Relaxed structures: Pnma LaInO3(001) on Fm-3m PbS(110)

1 cell of LaInO3(001) on 2 of PbS(110), with [100] along [001]; the film is strained by +2.2% and +0.1% in the plane and −1.1% along its normal. The learned potential PET-MAD placed the film on the substrate, for up to three pairs of terminations. DFT then relaxed up to 6 Å on each side of the interface, with the rest of the substrate held and the rest of the film rigid, and the same atoms of each slab alone.

The interface (14 In, 14 La, 42 O, 22 Pb and 22 S atoms), relaxed in r2SCAN+rVV10:
114
Lattice="0 5.9444 0 -8.4066 0 0 0 0 56" pbc="T T F"
Pb -8.405 0.223 7.212
Pb -4.202 0.223 7.212
S -4.206 2.885 7.287
S -0.003 2.885 7.287
S -6.305 0.034 9.062
S -2.101 0.034 9.062
Pb -6.307 3.016 9.13
Pb -2.104 3.016 9.13
Pb -4.205 0.081 11.433
Pb -0.002 0.081 11.433
S -8.404 2.871 11.46
S -4.201 2.871 11.46
S -6.305 0 13.456
S -2.102 0 13.456
Pb -6.305 2.972 13.456
Pb -2.102 2.972 13.456
Pb -4.203 0 15.557
Pb 0 0 15.557
S -4.203 2.972 15.557
S 0 2.972 15.557
S -6.305 0 17.659
S -2.102 0 17.659
Pb -6.305 2.972 17.659
Pb -2.102 2.972 17.659
Pb -4.203 0 19.761
Pb 0 0 19.761
S -4.203 2.972 19.761
S 0 2.972 19.761
S -6.305 0 21.862
S -2.102 0 21.862
Pb -6.305 2.972 21.862
Pb -2.102 2.972 21.862
Pb -0.031 0.013 23.945
S -0.017 2.956 23.917
Pb -4.174 5.937 23.974
S -4.246 3.013 24.163
S -2.154 0.022 26.018
S -6.258 0.183 25.968
Pb -6.284 2.973 26.033
Pb -2.122 2.808 26.332
Pb -4.295 0.061 28.046
Pb -8.264 5.413 28.086
S -4.29 2.933 28.171
S -0.516 1.959 28.746
O -6.337 5.246 29.702
O -1.12 4.814 30.073
O -3.604 0.429 30.54
In -1.411 0.795 30.925
La -7.674 3.604 30.948
La -3.388 4.009 30.865
In -5.7 0.765 31.049
O -7.744 1.186 31.654
O -5.239 2.714 31.85
O -1.978 2.572 32.048
O -5.272 5.614 32.797
O -1.875 5.612 32.763
O -7.77 4.027 33.205
La -3.528 1.073 33.669
In -5.643 3.756 33.777
In -1.475 3.77 33.794
La -7.779 0.468 33.926
O -3.571 3.483 34.389
O -6.171 1.991 34.889
O -0.962 1.996 34.913
O -6.181 4.936 35.52
O -0.942 4.951 35.512
O -3.571 0.531 35.982
La -7.759 3.428 36.517
In -5.667 0.789 36.619
In -1.464 0.791 36.619
La -3.573 4.097 36.726
O -7.763 1.05 37.257
O -5.159 2.59 37.72
O -1.986 2.572 37.732
O -1.983 5.547 38.34
O -5.154 5.56 38.346
O -7.764 4.019 38.811
La -3.571 1.127 39.344
In -5.668 3.763 39.45
In -1.464 3.765 39.451
La -7.76 0.455 39.55
O -3.572 3.505 40.088
O -6.177 1.962 40.548
O -0.945 1.978 40.556
O -6.181 4.936 41.179
O -0.942 4.951 41.171
O -3.571 0.531 41.641
La -7.759 3.428 42.176
In -5.667 0.789 42.278
In -1.464 0.791 42.279
La -3.573 4.097 42.385
O -7.763 1.05 42.916
O -5.159 2.59 43.379
O -1.986 2.572 43.391
O -5.113 5.527 43.985
O -2.019 5.524 43.984
O -7.772 4.04 44.492
La -3.563 1.13 44.981
In -5.678 3.781 45.119
In -1.456 3.779 45.115
La -7.77 0.453 45.26
O -3.567 3.463 45.763
O -6.046 1.893 46.019
O -1.087 1.895 46.026
O -6.146 4.946 46.894
O -0.997 4.942 46.899
O -3.569 0.407 47.576
In -5.669 0.879 47.859
In -1.464 0.877 47.863
La -7.77 3.386 47.998
La -3.561 3.828 48.026
O -7.77 1.016 48.218
O -1.661 2.749 48.776
O -5.468 2.754 48.768

The strained slab of Pnma LaInO3(001) alone (14 In, 14 La and 42 O atoms), relaxed in r2SCAN+rVV10:
70
Lattice="0 5.9444 0 -8.4066 0 0 0 0 32" pbc="T T F"
O -5.886 4.758 6.681
O -1.282 4.758 6.681
O -3.584 0.548 7.183
La -7.787 3.685 7.409
La -3.582 4.116 7.478
In -5.68 0.691 7.587
In -1.488 0.692 7.587
O -7.788 1.186 7.85
O -5.205 2.571 8.55
O -1.962 2.571 8.553
O -5.311 5.64 9.424
O -1.861 5.638 9.421
O -7.786 4.057 9.688
La -3.584 1.123 10.212
In -5.684 3.75 10.326
In -1.482 3.752 10.33
La -7.788 0.466 10.46
O -3.584 3.494 10.932
O -6.225 1.992 11.45
O -0.939 1.997 11.455
O -6.198 4.935 12.068
O -0.96 4.949 12.06
O -3.588 0.529 12.53
La -7.777 3.427 13.066
In -5.684 0.788 13.167
In -1.482 0.79 13.168
La -3.591 4.096 13.274
O -7.781 1.049 13.805
O -5.177 2.588 14.268
O -2.004 2.571 14.28
O -2.001 5.545 14.889
O -5.172 5.558 14.895
O -7.782 4.018 15.36
La -3.589 1.125 15.892
In -5.686 3.762 15.999
In -1.482 3.763 15.999
La -7.778 0.454 16.099
O -3.59 3.503 16.636
O -6.194 1.96 17.096
O -0.963 1.976 17.105
O -6.198 4.935 17.727
O -0.96 4.949 17.719
O -3.588 0.529 18.189
La -7.777 3.427 18.725
In -5.684 0.788 18.826
In -1.482 0.79 18.827
La -3.591 4.096 18.933
O -7.781 1.049 19.464
O -5.177 2.588 19.928
O -2.004 2.571 19.939
O -5.131 5.526 20.533
O -2.037 5.522 20.532
O -7.79 4.039 21.04
La -3.581 1.129 21.529
In -5.696 3.779 21.667
In -1.474 3.777 21.664
La -7.788 0.452 21.809
O -3.585 3.461 22.311
O -6.064 1.891 22.568
O -1.105 1.893 22.575
O -6.164 4.944 23.443
O -1.015 4.94 23.447
O -3.587 0.406 24.125
In -5.687 0.877 24.408
In -1.482 0.876 24.412
La -7.788 3.384 24.547
La -3.579 3.826 24.574
O -7.788 1.015 24.766
O -1.679 2.748 25.324
O -5.486 2.752 25.317
